Relaxed surfaces of Pr3Cu4Sn4 (Immm)

Miller indices refer to the conventional cell with roughly a = 4.6 Å, b = 7.0 Å, c = 15.1 Å. A slab's termination, or an adsorbate's site, needn't be the most stable one. Unless it was free, the lattice is the bulk crystal's, which may come from another functional.

A (011) slab (8 Cu, 6 Pr and 8 Sn atoms), relaxed in r2SCAN:
22
Lattice="4.5934 0 0 2.2967 8.331 0 0 0 26.5917" pbc="T T F"
Sn 2.297 1.912 7.902
Pr 2.297 7.962 7.951
Cu 2.297 4.445 8.582
Sn 4.593 5.954 8.916
Pr 4.593 2.904 9.948
Cu 2.297 0.184 9.993
Cu 2.297 5.987 10.402
Sn 4.593 0.055 11.532
Sn 2.297 3.873 11.988
Cu 2.297 1.25 12.27
Pr 4.593 6.296 12.509
Pr 4.593 2.594 14.082
Cu 2.297 7.64 14.322
Sn 2.297 5.017 14.604
Sn 2.297 0.504 15.06
Cu 2.297 2.903 16.19
Cu 4.593 0.375 16.598
Pr 4.593 5.986 16.644
Sn 4.593 2.936 17.676
Cu 2.297 4.445 18.01
Pr 2.297 0.927 18.64
Sn 2.297 6.978 18.689

A (011) slab with H added as an adsorbate (16 Cu, 1 H, 12 Pr and 16 Sn atoms), relaxed in r2SCAN with the first 22 atoms held:
45
Lattice="2.2967 8.331 0 -9.1868 0 0 0 0 26.5917" pbc="T T F"
Sn -6.89 1.912 6.652
Sn -2.297 1.912 6.652
Pr -6.89 7.962 6.701
Pr -2.297 7.962 6.701
Cu -6.89 4.445 7.332
Cu -2.297 4.445 7.332
Sn -4.593 5.954 7.666
Sn 0 5.954 7.666
Cu -6.89 0.184 8.743
Cu -2.297 0.184 8.743
Pr -4.593 2.904 8.698
Pr 0 2.904 8.698
Cu -6.89 5.987 9.152
Cu -2.297 5.987 9.152
Sn -4.593 0.055 10.282
Sn 0 0.055 10.282
Sn -6.89 3.873 10.738
Sn -2.297 3.873 10.738
Cu -6.89 1.25 11.02
Cu -2.297 1.25 11.02
Pr -4.593 6.296 11.259
Pr 0 6.296 11.259
Pr -4.591 2.606 12.835
Pr -0.004 2.6 12.837
Cu -2.295 7.654 13.05
Cu -6.891 7.653 13.06
Sn -6.903 5.02 13.345
Sn -2.29 5.028 13.347
Sn -6.888 0.511 13.812
Sn -2.293 0.513 13.824
Cu -6.888 2.915 14.939
Cu -2.299 2.922 14.938
Cu -4.596 0.349 15.339
Pr -4.608 5.971 15.347
Cu 0.021 0.334 15.368
Pr 0.011 5.993 15.398
Sn -4.589 2.929 16.416
Sn -0.003 2.929 16.427
Cu -6.874 4.414 16.787
Cu -2.295 4.448 16.762
Pr -6.892 0.942 17.389
Pr -2.305 0.914 17.367
Sn -2.362 6.972 17.431
Sn -6.803 6.933 17.525
H 0.43 6.997 17.498

A (011) slab with H added as an adsorbate (16 Cu, 1 H, 12 Pr and 16 Sn atoms), relaxed in r2SCAN with the first 22 atoms held:
45
Lattice="2.2967 8.331 0 -9.1868 0 0 0 0 26.5917" pbc="T T F"
Sn -6.89 1.912 6.652
Sn -2.297 1.912 6.652
Pr -6.89 7.962 6.701
Pr -2.297 7.962 6.701
Cu -6.89 4.445 7.332
Cu -2.297 4.445 7.332
Sn -4.593 5.954 7.666
Sn 0 5.954 7.666
Cu -6.89 0.184 8.743
Cu -2.297 0.184 8.743
Pr -4.593 2.904 8.698
Pr 0 2.904 8.698
Cu -6.89 5.987 9.152
Cu -2.297 5.987 9.152
Sn -4.593 0.055 10.282
Sn 0 0.055 10.282
Sn -6.89 3.873 10.738
Sn -2.297 3.873 10.738
Cu -6.89 1.25 11.02
Cu -2.297 1.25 11.02
Pr -4.593 6.296 11.259
Pr 0 6.296 11.259
Pr -4.594 2.6 12.833
Pr -0.002 2.6 12.835
Cu -6.893 7.633 13.081
Cu -2.299 7.646 13.063
Sn -6.889 5.003 13.335
Sn -2.292 5.024 13.365
Sn -6.893 0.509 13.801
Sn -2.295 0.512 13.806
Cu -6.888 2.908 14.951
Cu -2.305 2.914 14.954
Cu -4.591 0.437 15.305
Cu 0 0.372 15.357
Pr -4.635 5.972 15.36
Pr 0.042 5.973 15.361
Sn 0 2.92 16.43
Sn -4.596 2.933 16.469
Cu -6.893 4.427 16.791
Cu -2.29 4.367 16.835
Sn -2.297 6.948 17.262
Pr -6.884 0.918 17.405
Pr -2.306 0.913 17.409
Sn -6.889 6.97 17.439
H -2.294 8.139 18.657
